Relaxed surfaces of Li2WReN4 (Pmma)

Miller indices refer to the conventional cell with roughly a = 10.4 Å, b = 2.9 Å, c = 4.9 Å. A slab's termination, or an adsorbate's site, needn't be the most stable one. Unless it was free, the lattice is the bulk crystal's, which may come from another functional.

A (100) slab with Cl added as an adsorbate (1 Cl, 8 Li, 16 N, 4 Re and 4 W atoms), relaxed in RPBE with the first 22 atoms held:
33
Lattice="5.0099 0 0 0 5.781 0 0 0 25.5091" pbc="T T F"
Li 0.007 0.095 6.523
Li 2.506 4.243 6.52
N 4.177 4.36 7.544
N 1.666 5.759 7.545
N 4.182 1.446 7.59
N 1.651 2.892 7.592
W 3.342 0.011 8.826
Re 0.837 1.457 8.798
W 3.364 2.879 8.79
Re 0.818 4.322 8.819
N 4.173 4.332 10.037
N 1.658 5.776 10.034
N 4.192 1.449 10.062
N 1.664 2.891 10.052
Li 2.514 1.444 11.507
Li 0.005 2.887 11.506
Li 2.496 4.335 11.502
Li 5.005 5.777 11.503
N 0.818 4.339 12.948
N 3.346 0 12.957
N 0.837 1.442 12.972
N 3.352 2.885 12.976
Re 4.191 1.442 14.208
W 1.669 2.901 14.241
Re 4.175 4.342 14.204
W 1.651 5.768 14.259
N 3.356 0.017 15.405
N 0.847 1.46 15.403
N 3.363 2.878 15.433
N 0.808 4.332 15.419
Li 4.84 3.318 16.933
Li 2.823 1.255 17.021
Cl 4.545 1.707 18.469

A (100) slab (8 Li, 16 N, 4 Re and 4 W atoms), relaxed in RPBE with the first 22 atoms held:
32
Lattice="5.0099 0 0 0 5.781 0 0 0 25.5091" pbc="T T F"
Li 0.007 0.095 6.523
Li 2.506 4.243 6.52
N 4.177 4.36 7.544
N 1.666 5.759 7.545
N 4.182 1.446 7.59
N 1.651 2.892 7.592
W 3.342 0.011 8.826
Re 0.837 1.457 8.798
W 3.364 2.879 8.79
Re 0.818 4.322 8.819
N 4.173 4.332 10.037
N 1.658 5.776 10.034
N 4.192 1.449 10.062
N 1.664 2.891 10.052
Li 2.514 1.444 11.507
Li 0.005 2.887 11.506
Li 2.496 4.335 11.502
Li 5.005 5.777 11.503
N 0.818 4.339 12.948
N 3.346 0 12.957
N 0.837 1.442 12.972
N 3.352 2.885 12.976
Re 4.189 1.431 14.19
W 1.665 2.902 14.183
Re 4.17 4.347 14.21
W 1.644 5.77 14.218
N 3.358 0.002 15.417
N 0.826 4.336 15.42
N 0.832 1.469 15.465
N 3.344 2.868 15.464
Li 2.504 1.354 16.49
Li 5.003 2.985 16.487
